Relaxed point defects in YN (Fm-3m)

Each is one defect in a periodic cell, named by the atoms that it adds and removes. Nearby atoms may have rearranged, and its site needn't be the most stable one. Unless it was free, the lattice is the bulk crystal's, which may come from another functional.

Y in place of one N atom (N26Y28, charge +3, atomic moments summing to 2.4 μB), relaxed in r2SCAN:
54
Lattice="-7.3437 0 7.3437 0 7.3437 7.3437 -7.3437 7.3437 0" pbc="T T T"
Y -4.894 2.453 2.443
N -2.47 2.453 2.438
N -4.895 4.879 2.445
Y -4.896 7.063 2.44
N -7.331 7.355 2.449
Y -0.279 2.45 2.465
N -4.902 2.453 4.868
N -7.337 4.881 4.89
Y -4.89 4.915 4.906
N -2.463 4.899 4.875
Y -7.341 7.346 4.892
N -9.805 7.353 4.875
N -4.898 7.36 4.875
Y -9.769 9.794 4.915
N -7.368 9.795 4.915
Y -4.918 9.802 5.166
Y -4.87 2.449 7.058
Y -7.339 0.009 7.346
Y -9.786 2.45 7.336
N -9.791 4.88 7.344
Y -7.337 4.894 7.345
N -4.889 4.887 7.348
Y -2.444 4.901 7.337
Y -9.792 7.345 7.339
Y -4.901 7.328 7.328
N -12.235 7.352 7.346
N -2.454 7.365 7.343
N -9.765 9.794 7.316
Y -7.363 9.795 7.315
N -7.291 2.451 7.388
N -7.326 7.35 7.358
N -4.886 9.795 7.36
N -7.326 12.24 7.356
Y -9.778 4.915 9.79
N -7.334 4.887 9.792
Y -4.892 5.155 9.793
Y -7.351 7.328 9.784
N -9.807 7.362 9.783
N -4.893 7.353 9.787
Y -12.241 9.763 9.781
Y -9.513 9.802 9.767
N -7.32 9.795 9.793
N -9.793 12.239 9.782
Y -7.358 12.259 9.783
Y -9.779 14.671 9.792
Y -7.343 4.903 12.238
Y -9.795 7.355 12.229
N -7.339 7.367 12.23
N -9.838 9.795 12.191
Y -7.347 9.795 12.237
N -12.242 12.243 12.239
Y -9.792 12.241 12.231
Y -12.232 14.669 12.246
Y -12.243 12.261 14.668

Y in place of one N atom (N26Y28, charge +1, atomic moments summing to 0.8 μB), relaxed in r2SCAN:
54
Lattice="-7.3437 0 7.3437 0 7.3437 7.3437 -7.3437 7.3437 0" pbc="T T T"
Y -4.894 2.451 2.443
N -2.459 2.45 2.44
Y -7.351 4.926 2.438
N -4.894 4.898 2.443
Y -4.896 7.153 2.443
N -7.366 7.327 2.441
Y -0.239 2.449 2.463
Y -7.341 2.448 4.893
N -4.897 2.452 4.882
N -7.34 4.88 4.89
Y -4.889 4.928 4.9
N -2.453 4.894 4.885
Y -7.34 7.339 4.887
N -4.892 7.329 4.917
N -9.797 7.355 4.884
Y -9.771 9.795 4.91
N -7.364 9.792 4.914
Y -4.912 9.799 5.125
Y -4.877 2.446 7.105
Y -7.338 0.007 7.343
Y -12.244 4.925 7.327
N -9.791 4.881 7.343
Y -7.338 4.898 7.345
N -4.898 4.915 7.313
Y -2.45 4.903 7.343
N -12.24 7.322 7.313
Y -9.792 7.341 7.342
Y -4.899 7.315 7.332
N -7.334 7.354 7.346
N -2.448 7.363 7.341
N -9.769 9.794 7.317
Y -7.361 9.797 7.321
N -4.892 9.792 7.349
N -7.336 12.237 7.346
N -7.312 2.452 7.372
Y -9.783 4.925 9.793
N -7.364 4.914 9.785
Y -4.892 5.089 9.788
N -9.769 7.33 9.79
Y -7.349 7.318 9.781
N -4.895 7.345 9.788
Y -12.239 9.792 9.787
Y -9.55 9.796 9.768
N -7.33 9.794 9.791
N -9.765 12.26 9.79
Y -9.783 14.661 9.793
Y -7.34 4.901 12.233
Y -9.797 7.351 12.229
N -7.342 7.362 12.231
N -9.82 9.796 12.203
Y -9.793 12.242 12.233
Y -12.233 14.662 12.246
N -12.235 12.266 12.263
Y -9.792 9.794 14.681

Y in place of one N atom (N26Y28, charge +5, atomic moments summing to 0.6 μB), loosely relaxed in r2SCAN:
54
Lattice="-7.3437 0 7.3437 0 7.3437 7.3437 -7.3437 7.3437 0" pbc="T T T"
N -2.508 2.462 2.47
N -4.878 4.833 2.466
Y -7.347 4.898 2.463
Y -9.795 7.339 2.465
N -7.281 7.413 2.463
Y -0.378 2.681 2.672
Y -4.646 6.961 2.697
N -4.874 2.463 4.834
Y -7.348 2.468 4.893
Y -9.778 4.916 4.908
N -7.321 4.897 4.902
Y -4.895 4.915 4.926
N -2.454 4.907 4.89
Y -12.221 7.34 4.894
N -4.873 7.341 4.911
N -9.79 7.363 4.897
Y -7.333 7.356 4.922
Y -9.77 9.791 4.916
N -7.351 9.814 4.909
Y -4.872 9.813 5.013
Y -4.668 2.685 6.964
Y -0.18 7.174 7.165
Y -9.796 2.467 7.338
Y -12.225 4.898 7.34
Y -7.339 4.928 7.349
N -2.439 7.347 7.347
N -9.777 9.814 7.338
N -4.877 9.806 7.311
N -7.338 12.247 7.349
N -7.266 2.451 7.419
N -9.785 4.896 7.366
N -4.876 4.905 7.351
N -12.223 7.411 7.404
Y -9.764 7.356 7.353
N -7.324 7.363 7.363
Y -4.891 7.357 7.351
Y -7.333 9.798 7.353
Y -9.779 12.252 7.372
Y -13.292 8.706 8.734
Y -9.762 4.914 9.792
N -7.335 4.904 9.811
Y -4.877 5.019 9.811
N -9.776 7.342 9.815
N -4.881 7.314 9.806
Y -7.334 7.357 9.797
Y -9.672 9.812 9.815
N -7.375 9.806 9.809
Y -4.906 9.787 9.781
N -9.795 12.232 9.797
N -7.341 7.347 12.248
N -9.799 9.801 12.233
N -12.234 12.232 12.236
Y -9.772 7.371 12.257
Y -14.657 12.252 12.251

One N vacancy (N63Y64, charge +2, atomic moments summing to 0.5 μB), relaxed in r2SCAN:
127
Lattice="-9.7917 0 9.7917 0 9.7917 9.7917 -9.7917 9.7917 0" pbc="T T T"
N -2.424 2.448 2.45
Y -0.137 2.448 2.444
N -4.895 4.897 2.446
N -7.344 7.367 2.447
Y -7.343 9.654 2.447
N -9.769 9.814 2.447
N -4.893 2.448 4.898
Y -2.46 2.448 4.909
Y -9.795 4.9 4.899
N -7.345 4.897 4.897
Y -4.892 4.899 4.898
N -2.449 4.894 4.892
Y -12.24 7.344 4.901
N -9.79 7.344 4.893
Y -7.344 7.33 4.911
N -4.899 7.344 4.892
Y -2.448 7.344 4.902
Y -14.684 9.789 4.899
N -12.241 9.793 4.892
Y -9.786 9.799 4.89
N -7.343 9.814 4.872
N -9.772 12.24 4.875
Y -7.341 12.239 5.031
Y -12.24 4.904 7.343
N -9.789 4.893 7.342
Y -7.343 4.911 7.33
N -4.899 4.894 7.342
Y -2.448 4.902 7.343
Y -14.681 7.344 7.342
N -12.24 7.343 7.343
Y -9.799 7.344 7.343
N -7.344 7.344 7.343
Y -4.889 7.344 7.343
N -2.448 7.344 7.343
Y -0.007 7.344 7.343
N -14.691 9.793 7.342
Y -12.24 9.786 7.343
N -9.789 9.793 7.344
N -4.899 9.795 7.343
Y -2.448 9.784 7.343
Y -14.674 12.24 7.332
N -12.24 12.24 7.343
N -7.347 12.24 7.319
N -9.789 14.686 7.344
N -7.341 2.447 7.366
Y -7.344 9.776 7.355
Y -9.806 12.24 7.354
Y -7.347 2.448 9.654
N -9.77 2.448 9.812
Y -14.684 4.9 9.787
N -12.24 4.892 9.793
Y -9.787 4.892 9.796
N -7.344 4.874 9.813
N -14.689 7.344 9.793
Y -12.239 7.344 9.784
N -9.789 7.344 9.794
N -4.898 7.344 9.792
Y -2.448 7.344 9.784
Y -7.344 7.358 9.776
Y -19.578 9.796 9.796
N -17.136 9.813 9.812
Y -14.693 9.799 9.796
N -12.239 9.793 9.794
Y -9.795 9.788 9.787
N -7.343 9.79 9.789
Y -4.892 9.787 9.787
N -2.448 9.795 9.793
N -14.708 12.239 9.811
Y -12.229 12.24 9.777
N -9.795 12.239 9.788
Y -7.345 12.24 9.796
N -4.895 12.24 9.79
Y -14.693 14.681 9.797
N -12.239 14.686 9.794
Y -9.795 14.691 9.787
N -7.343 14.689 9.789
N -9.789 17.135 9.794
Y -12.253 4.911 12.239
N -9.77 4.874 12.238
Y -7.345 5.035 12.239
Y -14.672 7.329 12.238
N -12.24 7.344 12.238
N -7.344 7.321 12.239
Y -9.807 7.358 12.239
Y -4.881 7.357 12.238
N -14.71 9.813 12.239
Y -12.226 9.777 12.238
N -9.793 9.79 12.24
Y -7.344 9.798 12.239
N -4.894 9.79 12.238
Y -2.461 9.777 12.239
Y -14.55 12.239 12.242
N -12.263 12.24 12.236
Y -9.786 12.24 12.238
N -7.344 12.24 12.238
Y -4.901 12.239 12.24
N -14.711 14.665 12.239
Y -12.227 14.703 12.238
N -9.794 14.69 12.24
Y -7.344 14.682 12.239
N -12.24 17.135 12.238
Y -9.807 17.121 12.239
N -9.79 7.344 14.685
Y -7.344 7.357 14.702
Y -14.693 9.796 14.682
N -12.24 9.795 14.684
Y -9.795 9.787 14.691
N -7.345 9.79 14.688
N -14.71 12.24 14.665
Y -12.226 12.24 14.703
N -9.793 12.24 14.688
Y -7.343 12.239 14.681
Y -19.578 14.681 14.681
N -17.135 14.666 14.665
Y -14.693 14.683 14.681
N -12.239 14.684 14.684
N -14.691 17.136 14.684
N -9.789 9.795 17.135
Y -7.343 9.777 17.122
Y -14.671 12.24 17.148
N -12.24 12.24 17.134
Y -9.808 12.239 17.121
Y -17.136 14.702 17.147
N -14.69 14.684 17.135
N -17.136 17.135 17.135
Y -12.254 12.24 19.566
Y -17.135 17.122 19.568

One Y vacancy (N64Y63, charge -3), relaxed in r2SCAN:
127
Lattice="-9.7917 0 9.7917 0 9.7917 9.7917 -9.7917 9.7917 0" pbc="T T T"
Y -7.404 7.404 -0.001
N -2.437 2.436 2.436
Y -0.001 2.389 2.389
Y -9.793 7.403 2.389
N -7.357 7.355 2.435
Y -7.405 9.792 2.388
N -4.896 4.895 2.451
N -9.791 9.792 2.645
N -4.897 2.452 4.895
N -7.341 4.895 4.895
Y -4.897 4.897 4.895
N -2.453 4.896 4.895
Y -0.002 4.896 4.895
N -9.793 7.331 4.915
N -4.897 7.34 4.895
Y -12.232 7.352 4.889
Y -7.354 7.354 4.887
N -12.254 9.792 4.913
Y -9.794 9.792 4.905
N -7.331 9.792 4.918
Y -4.897 9.792 4.895
Y -12.232 12.232 4.889
Y -7.354 12.23 4.888
N -9.793 12.252 4.915
N -9.793 4.917 7.33
N -4.897 4.896 7.339
N -12.244 7.341 7.34
Y -9.793 7.344 7.343
N -7.342 7.34 7.34
N -14.669 9.792 7.33
Y -12.24 9.791 7.343
Y -7.344 9.791 7.344
N -4.918 9.792 7.33
N -12.243 12.242 7.34
Y -9.792 12.24 7.343
N -7.342 12.243 7.34
N -9.793 14.667 7.33
Y -7.4 0 7.399
N -7.357 2.435 7.356
Y -12.231 4.887 7.353
Y -7.354 4.888 7.351
Y -14.696 7.352 7.352
Y -4.89 7.353 7.352
N -2.437 7.355 7.356
Y -0.002 7.403 7.401
N -9.793 9.792 7.365
Y -2.389 9.792 7.402
Y -14.695 12.232 7.352
Y -4.889 12.23 7.353
Y -12.232 14.696 7.352
Y -7.353 14.694 7.351
Y -7.404 2.389 9.791
N -9.794 2.646 9.791
N -12.254 4.917 9.791
Y -9.792 4.903 9.791
N -7.331 4.917 9.791
Y -4.897 4.896 9.791
N -14.668 7.331 9.79
Y -12.24 7.343 9.792
Y -7.344 7.344 9.79
N -4.916 7.331 9.792
N -9.792 7.366 9.791
Y -2.39 7.403 9.791
N -16.939 9.792 9.795
Y -14.68 9.792 9.789
N -12.22 9.792 9.79
Y -9.794 9.792 9.791
N -7.366 9.792 9.792
Y -4.906 9.792 9.792
N -2.647 9.792 9.788
Y -12.241 12.24 9.792
N -9.793 12.217 9.791
Y -7.345 12.24 9.79
Y -2.391 12.179 9.792
N -14.669 12.253 9.79
N -4.918 12.253 9.792
N -12.254 14.667 9.791
Y -9.793 14.68 9.791
N -7.332 14.667 9.791
Y -4.897 14.687 9.791
N -9.791 16.937 9.791
Y -12.232 4.889 12.23
Y -7.354 4.887 12.229
N -12.244 7.34 12.242
Y -9.794 7.344 12.239
N -7.342 7.341 12.242
Y -14.696 7.353 12.229
Y -4.89 7.352 12.23
Y -12.241 9.792 12.238
N -9.792 9.792 12.217
Y -7.345 9.792 12.239
Y -2.394 9.792 12.182
N -17.148 12.228 12.227
Y -14.696 12.23 12.23
N -12.244 12.243 12.243
Y -9.793 12.24 12.239
N -7.341 12.242 12.242
Y -4.89 12.232 12.23
N -14.688 14.688 12.243
Y -12.232 14.695 12.23
Y -7.354 14.696 12.229
N -12.228 17.148 12.227
N -9.792 4.917 12.252
N -14.667 9.792 12.252
N -4.916 9.791 12.252
N -9.792 14.666 12.252
N -9.792 7.331 14.667
Y -12.231 7.354 14.694
Y -7.353 7.352 14.693
N -12.254 9.792 14.665
Y -9.792 9.792 14.677
N -7.332 9.792 14.67
Y -4.897 9.792 14.686
N -14.688 12.243 14.687
Y -12.231 12.23 14.695
Y -7.353 12.232 14.693
N -9.792 12.252 14.667
N -17.133 14.688 14.687
Y -14.689 14.687 14.687
N -12.245 14.688 14.687
Y -9.793 14.687 14.687
N -14.689 17.131 14.687
N -9.794 9.792 16.937
N -12.228 12.228 17.148
N -14.689 14.688 17.131
N -17.149 17.147 17.147
Y -9.792 12.18 17.193
